Relaxed structures from a DFT study of Ti on Ir's site at the 1/2⟨110⟩ edge dislocation in Ir (Fm-3m)

They can include metastable forms and reference structures, such as a clean host or a free molecule. Learned potentials proposed many of the starting structures, and made any amorphous part.

The defect in the dipole's cell (Ir743Ti), relaxed in PBEsol with the first 504 atoms held:
744
Lattice="42.242 0 0 0.0701 26.5451 2.3458 0 0 9.383" pbc="T T T"
Ir 2.668 1.22 0.73
Ir 16.853 1.278 0.72
Ir 5.489 1.352 0.706
Ir 8.315 1.439 0.677
Ir 11.181 1.449 0.669
Ir 14.026 1.4 0.69
Ir 28.224 7.383 0.734
Ir 30.926 7.353 0.733
Ir 33.63 7.372 0.733
Ir 36.332 7.435 0.734
Ir 25.526 7.457 0.736
Ir 39.026 7.532 0.736
Ir 22.84 7.565 0.741
Ir 41.702 7.654 0.747
Ir 39.303 0.955 0.769
Ir 42.103 1.085 0.75
Ir 20.177 7.7 0.76
Ir 2.107 7.796 0.775
Ir 17.555 7.863 0.803
Ir 4.707 7.96 0.83
Ir 7.276 8.044 0.896
Ir 9.841 8.022 0.949
Ir 12.414 8.031 0.931
Ir 14.977 8.009 0.867
Ir 6.8 3.602 1.431
Ir 9.733 3.622 1.377
Ir 12.665 3.618 1.392
Ir 37.836 3.08 1.538
Ir 21.181 3.238 1.515
Ir 40.616 3.198 1.523
Ir 1.162 3.329 1.503
Ir 18.383 3.382 1.49
Ir 3.962 3.468 1.474
Ir 15.565 3.534 1.456
Ir 26.924 9.634 1.507
Ir 29.598 9.582 1.502
Ir 32.273 9.576 1.502
Ir 34.949 9.616 1.505
Ir 24.257 9.728 1.515
Ir 37.622 9.698 1.511
Ir 40.283 9.813 1.522
Ir 0.686 9.95 1.541
Ir 21.604 9.854 1.529
Ir 40.096 16.521 1.542
Ir 35.063 2.984 1.55
Ir 18.97 10.005 1.554
Ir 3.313 10.1 1.57
Ir 5.931 10.223 1.606
Ir 13.737 10.248 1.623
Ir 16.351 10.158 1.589
Ir 8.541 10.271 1.633
Ir 11.137 10.272 1.638
Ir 0.492 16.664 1.564
Ir 3.149 16.787 1.577
Ir 16.514 16.827 1.579
Ir 5.818 16.881 1.584
Ir 8.494 16.936 1.588
Ir 11.169 16.945 1.59
Ir 13.844 16.908 1.586
Ir 8.284 5.759 2.011
Ir 11.192 5.761 1.983
Ir 14.15 5.728 2.069
Ir 17.116 5.632 2.23
Ir 5.264 5.703 2.182
Ir 30.916 5.138 2.314
Ir 25.435 5.249 2.306
Ir 28.178 5.171 2.312
Ir 33.652 5.159 2.313
Ir 36.393 5.227 2.308
Ir 39.138 5.327 2.3
Ir 22.684 5.359 2.296
Ir 41.892 5.447 2.288
Ir 19.923 5.49 2.277
Ir 2.424 5.579 2.26
Ir 36.253 11.873 2.282
Ir 38.904 11.98 2.296
Ir 41.544 12.115 2.315
Ir 20.355 12.164 2.323
Ir 1.937 12.261 2.339
Ir 41.312 18.822 2.337
Ir 40.864 25.39 2.347
Ir 1.424 25.523 2.329
Ir 4.221 25.648 2.309
Ir 18.241 25.573 2.321
Ir 7.017 25.749 2.291
Ir 15.44 25.696 2.301
Ir 9.823 25.798 2.282
Ir 12.638 25.779 2.285
Ir 17.726 12.317 2.352
Ir 4.569 12.395 2.368
Ir 15.094 12.433 2.383
Ir 7.204 12.476 2.398
Ir 9.835 12.503 2.415
Ir 12.462 12.49 2.409
Ir 1.739 18.95 2.353
Ir 4.428 19.056 2.357
Ir 7.128 19.131 2.358
Ir 15.235 19.091 2.356
Ir 9.832 19.166 2.358
Ir 12.534 19.152 2.358
Ir 38.052 25.254 2.368
Ir 6.901 1.404 3.036
Ir 12.611 1.437 3.022
Ir 9.741 1.451 3.015
Ir 37.904 0.892 3.124
Ir 40.702 1.019 3.105
Ir 1.263 1.153 3.086
Ir 18.266 1.205 3.077
Ir 4.078 1.289 3.065
Ir 15.44 1.345 3.052
Ir 26.874 7.415 3.08
Ir 29.575 7.362 3.079
Ir 32.278 7.357 3.079
Ir 34.981 7.399 3.079
Ir 24.181 7.507 3.083
Ir 37.68 7.48 3.08
Ir 21.505 7.63 3.094
Ir 40.367 7.59 3.086
Ir 0.788 7.722 3.104
Ir 18.86 7.777 3.123
Ir 3.413 7.877 3.145
Ir 37.529 14.145 3.074
Ir 40.161 14.284 3.102
Ir 0.554 14.429 3.126
Ir 19.109 14.479 3.132
Ir 3.196 14.561 3.144
Ir 16.465 14.604 3.149
Ir 0.226 21.094 3.146
Ir 2.979 21.211 3.135
Ir 5.723 21.307 3.128
Ir 13.938 21.339 3.125
Ir 16.682 21.254 3.132
Ir 8.463 21.368 3.123
Ir 11.2 21.38 3.123
Ir 16.264 7.949 3.179
Ir 5.994 8.019 3.209
Ir 13.695 8.034 3.247
Ir 5.849 14.661 3.157
Ir 8.505 14.715 3.168
Ir 11.159 14.723 3.171
Ir 13.813 14.687 3.163
Ir 39.701 20.963 3.17
Ir 8.557 8.041 3.273
Ir 11.129 8.018 3.297
Ir 8.262 3.624 3.741
Ir 11.193 3.619 3.722
Ir 19.783 3.308 3.849
Ir 2.56 3.398 3.836
Ir 5.374 3.54 3.803
Ir 16.979 3.456 3.82
Ir 14.134 3.597 3.773
Ir 28.261 9.602 3.85
Ir 30.936 9.573 3.847
Ir 33.611 9.59 3.849
Ir 36.449 3.028 3.89
Ir 39.225 3.137 3.877
Ir 42.009 3.262 3.859
Ir 25.59 9.676 3.856
Ir 36.286 9.652 3.853
Ir 22.928 9.787 3.867
Ir 38.954 9.752 3.861
Ir 20.285 9.927 3.886
Ir 41.608 9.879 3.876
Ir 2.001 10.024 3.9
Ir 17.659 10.085 3.916
Ir 4.623 10.17 3.934
Ir 38.783 16.446 3.872
Ir 41.413 16.594 3.9
Ir 1.818 16.728 3.917
Ir 4.482 16.838 3.927
Ir 17.845 16.773 3.92
Ir 7.156 16.914 3.933
Ir 9.832 16.946 3.935
Ir 12.507 16.933 3.934
Ir 15.18 16.873 3.929
Ir 40.962 23.214 3.93
Ir 1.507 23.342 3.911
Ir 4.286 23.459 3.897
Ir 7.058 23.548 3.886
Ir 15.374 23.501 3.892
Ir 9.83 23.593 3.882
Ir 12.601 23.575 3.884
Ir 15.043 10.213 3.953
Ir 7.238 10.257 3.968
Ir 9.84 10.274 3.984
Ir 12.435 10.265 3.979
Ir 9.744 5.763 4.33
Ir 6.777 5.737 4.43
Ir 12.648 5.752 4.35
Ir 15.676 5.691 4.517
Ir 24.061 5.301 4.647
Ir 37.765 5.274 4.65
Ir 21.305 5.423 4.634
Ir 40.514 5.385 4.641
Ir 1.031 5.513 4.623
Ir 3.833 5.646 4.58
Ir 18.526 5.561 4.604
Ir 34.925 11.836 4.621
Ir 37.58 11.921 4.634
Ir 5.619 25.703 4.646
Ir 14.04 25.745 4.637
Ir 8.418 25.781 4.63
Ir 11.232 25.798 4.628
Ir 29.547 5.148 4.66
Ir 32.284 5.142 4.66
Ir 26.807 5.205 4.655
Ir 35.022 5.188 4.657
Ir 40.225 12.045 4.651
Ir 0.62 12.187 4.672
Ir 19.04 12.241 4.683
Ir 3.253 12.332 4.699
Ir 5.886 12.443 4.729
Ir 16.41 12.382 4.713
Ir 13.778 12.468 4.744
Ir 39.99 18.75 4.668
Ir 0.401 18.888 4.692
Ir 3.081 19.006 4.701
Ir 16.582 19.046 4.701
Ir 5.777 19.098 4.703
Ir 13.885 19.127 4.703
Ir 8.48 19.154 4.704
Ir 11.183 19.165 4.704
Ir 39.46 25.323 4.703
Ir 42.266 25.457 4.684
Ir 2.823 25.587 4.665
Ir 16.84 25.638 4.656
Ir 8.52 12.495 4.755
Ir 11.148 12.501 4.761
Ir 42.103 1.085 5.442
Ir 2.668 1.22 5.422
Ir 16.853 1.279 5.411
Ir 5.489 1.353 5.398
Ir 8.315 1.439 5.369
Ir 11.181 1.449 5.36
Ir 14.027 1.4 5.381
Ir 28.224 7.383 5.425
Ir 30.926 7.353 5.424
Ir 33.63 7.372 5.425
Ir 36.332 7.435 5.425
Ir 25.526 7.457 5.427
Ir 39.026 7.532 5.428
Ir 22.84 7.565 5.433
Ir 41.702 7.653 5.439
Ir 38.845 14.211 5.434
Ir 39.303 0.955 5.46
Ir 20.177 7.7 5.451
Ir 2.107 7.796 5.467
Ir 17.555 7.863 5.494
Ir 4.706 7.96 5.521
Ir 41.478 14.357 5.46
Ir 1.874 14.498 5.481
Ir 17.789 14.546 5.487
Ir 4.521 14.617 5.497
Ir 7.177 14.694 5.509
Ir 9.832 14.725 5.517
Ir 12.485 14.711 5.514
Ir 15.139 14.652 5.502
Ir 41.089 21.03 5.501
Ir 1.604 21.155 5.486
Ir 4.352 21.263 5.477
Ir 7.094 21.343 5.471
Ir 15.309 21.3 5.474
Ir 9.832 21.38 5.468
Ir 12.568 21.366 5.469
Ir 7.276 8.044 5.588
Ir 9.841 8.022 5.641
Ir 12.414 8.031 5.622
Ir 14.977 8.009 5.559
Ir 15.564 3.534 6.148
Ir 6.8 3.602 6.122
Ir 9.733 3.622 6.068
Ir 12.665 3.618 6.084
Ir 35.063 2.984 6.241
Ir 37.836 3.08 6.229
Ir 21.181 3.238 6.207
Ir 40.616 3.198 6.214
Ir 1.162 3.329 6.194
Ir 18.384 3.381 6.181
Ir 3.962 3.468 6.166
Ir 26.924 9.634 6.198
Ir 29.598 9.582 6.194
Ir 32.273 9.576 6.193
Ir 34.949 9.616 6.197
Ir 24.257 9.728 6.206
Ir 37.622 9.698 6.203
Ir 40.283 9.813 6.213
Ir 0.686 9.95 6.232
Ir 21.604 9.854 6.221
Ir 18.97 10.005 6.245
Ir 40.096 16.521 6.234
Ir 2.897 23.403 6.249
Ir 16.763 23.449 6.244
Ir 5.673 23.508 6.236
Ir 13.988 23.544 6.232
Ir 8.444 23.577 6.229
Ir 11.215 23.592 6.228
Ir 3.313 10.1 6.262
Ir 5.931 10.223 6.298
Ir 13.737 10.248 6.314
Ir 16.351 10.158 6.28
Ir 8.541 10.271 6.324
Ir 11.137 10.272 6.33
Ir 0.492 16.664 6.256
Ir 3.149 16.787 6.269
Ir 16.514 16.827 6.271
Ir 5.818 16.881 6.276
Ir 8.494 16.936 6.28
Ir 11.169 16.945 6.281
Ir 13.844 16.908 6.277
Ir 39.565 23.145 6.288
Ir 0.115 23.28 6.266
Ir 8.284 5.759 6.702
Ir 11.192 5.761 6.675
Ir 14.15 5.728 6.76
Ir 17.116 5.632 6.922
Ir 5.264 5.703 6.873
Ir 30.916 5.138 7.006
Ir 25.435 5.249 6.998
Ir 28.178 5.17 7.004
Ir 33.652 5.159 7.005
Ir 36.393 5.227 7
Ir 39.138 5.327 6.992
Ir 22.684 5.359 6.987
Ir 41.892 5.447 6.98
Ir 19.923 5.49 6.968
Ir 2.424 5.579 6.952
Ir 36.253 11.873 6.973
Ir 38.904 11.98 6.988
Ir 41.544 12.115 7.006
Ir 20.355 12.164 7.015
Ir 1.936 12.261 7.031
Ir 17.726 12.317 7.043
Ir 41.312 18.822 7.029
Ir 1.739 18.95 7.044
Ir 4.428 19.056 7.048
Ir 7.128 19.131 7.049
Ir 15.235 19.091 7.048
Ir 9.832 19.166 7.05
Ir 12.534 19.152 7.049
Ir 40.864 25.39 7.039
Ir 1.424 25.523 7.02
Ir 4.221 25.648 7.001
Ir 18.241 25.573 7.013
Ir 7.017 25.749 6.983
Ir 15.441 25.696 6.992
Ir 9.823 25.798 6.973
Ir 12.638 25.779 6.977
Ir 4.569 12.395 7.059
Ir 15.094 12.433 7.075
Ir 7.204 12.476 7.089
Ir 9.835 12.503 7.106
Ir 12.462 12.49 7.101
Ir 38.052 25.254 7.06
Ir 15.44 1.345 7.743
Ir 6.901 1.405 7.728
Ir 12.611 1.437 7.714
Ir 9.741 1.451 7.706
Ir 37.904 0.892 7.816
Ir 40.702 1.019 7.797
Ir 1.264 1.153 7.778
Ir 18.266 1.205 7.769
Ir 4.078 1.289 7.756
Ir 26.874 7.415 7.772
Ir 29.575 7.362 7.77
Ir 32.278 7.357 7.77
Ir 34.981 7.399 7.771
Ir 24.181 7.507 7.775
Ir 37.68 7.48 7.772
Ir 21.505 7.63 7.786
Ir 40.367 7.59 7.777
Ir 0.788 7.722 7.796
Ir 18.86 7.777 7.815
Ir 3.413 7.877 7.837
Ir 37.529 14.145 7.766
Ir 40.161 14.284 7.794
Ir 0.554 14.429 7.817
Ir 19.109 14.479 7.824
Ir 3.196 14.561 7.835
Ir 16.465 14.604 7.841
Ir 5.849 14.661 7.849
Ir 0.226 21.094 7.838
Ir 2.979 21.211 7.827
Ir 5.723 21.307 7.819
Ir 13.938 21.339 7.817
Ir 16.682 21.254 7.824
Ir 8.463 21.368 7.815
Ir 11.2 21.38 7.814
Ir 16.264 7.949 7.87
Ir 5.994 8.019 7.9
Ir 13.695 8.034 7.938
Ir 8.505 14.715 7.86
Ir 11.159 14.723 7.863
Ir 13.813 14.687 7.855
Ir 39.701 20.963 7.862
Ir 8.558 8.041 7.964
Ir 11.129 8.018 7.988
Ir 8.262 3.625 8.433
Ir 11.194 3.619 8.413
Ir 19.783 3.308 8.541
Ir 2.56 3.398 8.527
Ir 5.374 3.54 8.494
Ir 16.979 3.456 8.511
Ir 14.134 3.597 8.465
Ir 28.261 9.602 8.542
Ir 30.935 9.573 8.539
Ir 33.611 9.59 8.54
Ir 25.59 9.676 8.547
Ir 36.286 9.652 8.545
Ir 36.449 3.028 8.582
Ir 39.225 3.137 8.568
Ir 42.009 3.262 8.551
Ir 22.928 9.787 8.558
Ir 38.954 9.752 8.553
Ir 20.285 9.927 8.577
Ir 41.608 9.879 8.567
Ir 2.001 10.024 8.591
Ir 17.659 10.085 8.608
Ir 4.623 10.17 8.625
Ir 15.043 10.213 8.644
Ir 38.783 16.446 8.564
Ir 41.413 16.594 8.592
Ir 1.818 16.728 8.609
Ir 4.482 16.838 8.619
Ir 17.845 16.773 8.612
Ir 7.156 16.914 8.624
Ir 9.832 16.946 8.627
Ir 12.507 16.933 8.625
Ir 15.18 16.873 8.62
Ir 40.962 23.214 8.622
Ir 1.507 23.342 8.603
Ir 4.286 23.459 8.588
Ir 7.058 23.548 8.577
Ir 15.374 23.501 8.583
Ir 9.83 23.593 8.574
Ir 12.601 23.575 8.575
Ir 7.238 10.257 8.659
Ir 9.84 10.274 8.675
Ir 12.435 10.265 8.671
Ir 9.744 5.764 9.022
Ir 12.648 5.752 9.041
Ir 6.776 5.737 9.122
Ir 15.676 5.691 9.209
Ir 26.807 5.205 9.347
Ir 35.022 5.188 9.348
Ir 24.061 5.301 9.339
Ir 37.765 5.274 9.342
Ir 21.305 5.423 9.326
Ir 40.515 5.385 9.332
Ir 1.031 5.513 9.315
Ir 3.833 5.646 9.271
Ir 18.526 5.561 9.295
Ir 34.925 11.836 9.313
Ir 37.58 11.921 9.326
Ir 40.225 12.045 9.342
Ir 16.84 25.638 9.348
Ir 5.619 25.703 9.337
Ir 14.04 25.745 9.329
Ir 8.418 25.781 9.322
Ir 11.232 25.798 9.319
Ir 29.547 5.148 9.351
Ir 32.284 5.142 9.352
Ir 0.62 12.187 9.363
Ir 19.04 12.241 9.374
Ir 3.253 12.332 9.39
Ir 5.886 12.443 9.421
Ir 16.41 12.382 9.404
Ir 8.52 12.495 9.446
Ir 13.777 12.468 9.436
Ir 39.99 18.75 9.36
Ir 0.401 18.888 9.384
Ir 3.081 19.006 9.393
Ir 16.582 19.046 9.392
Ir 5.777 19.098 9.395
Ir 13.885 19.127 9.395
Ir 8.48 19.154 9.395
Ir 11.183 19.165 9.395
Ir 39.46 25.323 9.395
Ir 42.266 25.457 9.375
Ir 2.823 25.587 9.356
Ir 11.148 12.501 9.452
Ir 38.845 14.211 10.126
Ir 41.478 14.357 10.152
Ir 1.874 14.498 10.172
Ir 17.789 14.546 10.179
Ir 4.521 14.617 10.188
Ir 7.177 14.694 10.201
Ir 9.832 14.725 10.209
Ir 12.485 14.711 10.206
Ir 15.139 14.652 10.194
Ir 41.089 21.03 10.192
Ir 1.604 21.155 10.178
Ir 4.352 21.263 10.168
Ir 7.094 21.343 10.162
Ir 15.309 21.3 10.166
Ir 9.832 21.38 10.16
Ir 12.568 21.366 10.161
Ir 2.897 23.403 10.941
Ir 16.763 23.449 10.936
Ir 5.673 23.508 10.928
Ir 13.988 23.544 10.924
Ir 8.444 23.577 10.92
Ir 11.215 23.592 10.92
Ir 39.565 23.145 10.979
Ir 0.115 23.28 10.957
Ir 19.675 1.132 0.742
Ir 30.897 0.719 0.807
Ir 33.712 0.75 0.805
Ir 28.088 0.757 0.803
Ir 36.508 0.836 0.788
Ir 25.291 0.859 0.781
Ir 22.485 0.99 0.763
Ir 26.748 3.002 1.548
Ir 23.97 3.108 1.533
Ir 29.658 16.231 1.457
Ir 27.048 16.292 1.479
Ir 32.25 16.25 1.453
Ir 34.856 16.273 1.473
Ir 24.433 16.408 1.516
Ir 37.472 16.373 1.509
Ir 21.811 16.566 1.547
Ir 29.521 2.937 1.555
Ir 32.292 2.932 1.554
Ir 19.172 16.71 1.567
Ir 28.385 18.506 2.141
Ir 30.95 18.507 2.133
Ir 33.525 18.472 2.172
Ir 36.092 18.517 2.24
Ir 28.288 11.823 2.271
Ir 30.942 11.795 2.264
Ir 33.596 11.812 2.271
Ir 25.636 11.899 2.284
Ir 22.989 12.015 2.301
Ir 25.829 18.553 2.257
Ir 23.234 18.717 2.308
Ir 38.679 18.671 2.3
Ir 20.597 18.866 2.34
Ir 21.049 25.433 2.342
Ir 17.925 18.993 2.352
Ir 26.702 25.144 2.393
Ir 29.52 25.072 2.419
Ir 32.404 25.069 2.419
Ir 35.234 25.134 2.397
Ir 23.87 25.284 2.364
Ir 29.634 14.025 3.028
Ir 32.261 14.021 3.024
Ir 27.003 14.077 3.047
Ir 34.894 14.054 3.044
Ir 26.689 0.804 3.138
Ir 35.113 0.787 3.144
Ir 23.891 0.918 3.117
Ir 21.079 1.062 3.099
Ir 24.369 14.175 3.078
Ir 21.741 14.33 3.109
Ir 19.432 21.14 3.142
Ir 29.492 0.73 3.151
Ir 32.303 0.722 3.153
Ir 36.876 20.836 3.233
Ir 25.021 20.866 3.232
Ir 22.177 21.004 3.161
Ti 28.03 20.729 3.397
Ir 33.934 20.766 3.391
Ir 30.956 20.764 3.455
Ir 25.742 16.334 3.839
Ir 28.354 16.281 3.809
Ir 30.946 16.257 3.796
Ir 33.548 16.254 3.806
Ir 36.162 16.313 3.837
Ir 30.908 2.926 3.901
Ir 33.674 2.947 3.897
Ir 28.135 2.96 3.9
Ir 25.359 3.051 3.887
Ir 22.581 3.166 3.87
Ir 23.124 16.487 3.877
Ir 20.494 16.641 3.904
Ir 23.747 23.105 3.95
Ir 20.943 23.26 3.925
Ir 18.154 23.391 3.906
Ir 26.614 22.929 3.991
Ir 29.441 22.878 4.044
Ir 32.441 22.885 4.05
Ir 35.346 22.945 3.998
Ir 38.167 23.076 3.956
Ir 32.24 18.493 4.484
Ir 29.66 18.553 4.473
Ir 29.616 11.803 4.612
Ir 32.269 11.798 4.612
Ir 26.962 11.854 4.622
Ir 24.31 11.95 4.638
Ir 27.087 18.483 4.572
Ir 34.807 18.481 4.552
Ir 24.529 18.622 4.619
Ir 37.381 18.587 4.618
Ir 21.671 12.088 4.657
Ir 21.919 18.796 4.672
Ir 19.262 18.932 4.693
Ir 25.261 25.228 4.722
Ir 36.646 25.191 4.727
Ir 22.456 25.361 4.698
Ir 19.643 25.505 4.677
Ir 28.107 25.103 4.756
Ir 30.998 25.082 4.77
Ir 33.822 25.092 4.757
Ir 19.675 1.132 5.435
Ir 28.32 14.043 5.378
Ir 30.947 14.019 5.367
Ir 33.576 14.031 5.377
Ir 25.685 14.114 5.408
Ir 36.211 14.092 5.404
Ir 23.055 14.251 5.44
Ir 30.901 0.724 5.504
Ir 33.712 0.75 5.497
Ir 28.088 0.754 5.494
Ir 36.508 0.835 5.48
Ir 25.287 0.859 5.476
Ir 22.486 0.989 5.455
Ir 20.425 14.405 5.467
Ir 23.591 20.93 5.52
Ir 38.3 20.896 5.536
Ir 20.807 21.076 5.499
Ir 18.056 21.2 5.483
Ir 26.58 20.81 5.674
Ir 35.405 20.794 5.664
Ir 29.488 20.774 5.8
Ir 32.409 20.755 5.786
Ir 32.247 16.247 6.143
Ir 29.653 16.258 6.145
Ir 29.52 2.938 6.246
Ir 32.293 2.932 6.247
Ir 26.749 3.002 6.239
Ir 23.97 3.107 6.226
Ir 27.05 16.271 6.179
Ir 34.854 16.273 6.165
Ir 24.434 16.405 6.205
Ir 37.472 16.373 6.2
Ir 21.811 16.566 6.238
Ir 19.172 16.71 6.259
Ir 25.161 23.02 6.3
Ir 36.764 23.006 6.319
Ir 22.347 23.186 6.282
Ir 19.546 23.328 6.261
Ir 28.032 22.919 6.379
Ir 30.961 22.899 6.391
Ir 33.89 22.899 6.375
Ir 30.953 18.513 6.813
Ir 25.821 18.546 6.929
Ir 28.383 18.485 6.861
Ir 33.525 18.475 6.861
Ir 36.091 18.519 6.931
Ir 28.289 11.823 6.963
Ir 30.942 11.795 6.956
Ir 33.596 11.811 6.962
Ir 25.635 11.897 6.976
Ir 22.989 12.016 6.992
Ir 23.235 18.717 7
Ir 38.678 18.672 6.992
Ir 20.596 18.868 7.031
Ir 17.925 18.994 7.044
Ir 21.049 25.433 7.032
Ir 26.688 25.149 7.077
Ir 29.543 25.077 7.105
Ir 32.399 25.071 7.115
Ir 35.234 25.133 7.085
Ir 23.871 25.282 7.057
Ir 29.635 14.027 7.715
Ir 32.261 14.02 7.714
Ir 27.003 14.072 7.739
Ir 34.894 14.053 7.735
Ir 29.491 0.732 7.846
Ir 32.307 0.727 7.848
Ir 26.688 0.804 7.831
Ir 35.111 0.788 7.835
Ir 23.89 0.92 7.811
Ir 21.082 1.061 7.79
Ir 24.37 14.177 7.771
Ir 21.741 14.329 7.8
Ir 19.432 21.14 7.835
Ir 36.886 20.835 7.922
Ir 24.951 20.851 7.89
Ir 22.19 21.007 7.858
Ir 28.063 20.779 8.111
Ir 31.013 20.758 8.147
Ir 33.87 20.767 8.105
Ir 25.741 16.34 8.534
Ir 28.356 16.265 8.505
Ir 30.952 16.252 8.489
Ir 33.55 16.252 8.496
Ir 36.163 16.313 8.528
Ir 30.906 2.926 8.592
Ir 28.134 2.964 8.59
Ir 33.678 2.953 8.591
Ir 25.36 3.051 8.578
Ir 22.577 3.171 8.562
Ir 23.124 16.487 8.57
Ir 20.495 16.642 8.596
Ir 23.749 23.113 8.649
Ir 38.168 23.077 8.649
Ir 20.943 23.258 8.616
Ir 18.153 23.391 8.598
Ir 26.565 22.94 8.677
Ir 35.34 22.937 8.684
Ir 29.518 22.897 8.753
Ir 32.42 22.908 8.755
Ir 27.102 18.497 9.238
Ir 29.669 18.508 9.175
Ir 32.244 18.493 9.182
Ir 34.808 18.478 9.242
Ir 29.615 11.804 9.303
Ir 32.268 11.8 9.304
Ir 26.961 11.854 9.314
Ir 24.31 11.952 9.329
Ir 21.671 12.089 9.348
Ir 24.534 18.623 9.321
Ir 37.38 18.588 9.31
Ir 21.921 18.794 9.365
Ir 19.264 18.934 9.386
Ir 28.109 25.112 9.423
Ir 33.825 25.095 9.448
Ir 25.288 25.209 9.414
Ir 36.642 25.189 9.417
Ir 22.453 25.362 9.39
Ir 19.645 25.504 9.369
Ir 30.964 25.073 9.467
Ir 28.318 14.04 10.071
Ir 30.948 14.022 10.059
Ir 33.576 14.03 10.068
Ir 25.684 14.117 10.101
Ir 36.211 14.092 10.096
Ir 23.055 14.251 10.132
Ir 20.426 14.406 10.158
Ir 23.616 20.935 10.227
Ir 38.299 20.897 10.23
Ir 20.81 21.074 10.186
Ir 18.054 21.2 10.173
Ir 26.484 20.804 10.33
Ir 35.417 20.793 10.339
Ir 29.524 20.757 10.495
Ir 32.402 20.758 10.494
Ir 25.176 23.027 11.018
Ir 36.761 23.008 11.01
Ir 22.346 23.184 10.975
Ir 19.547 23.327 10.952
Ir 28.017 22.881 11.06
Ir 30.942 22.898 11.122
Ir 33.903 22.898 11.064
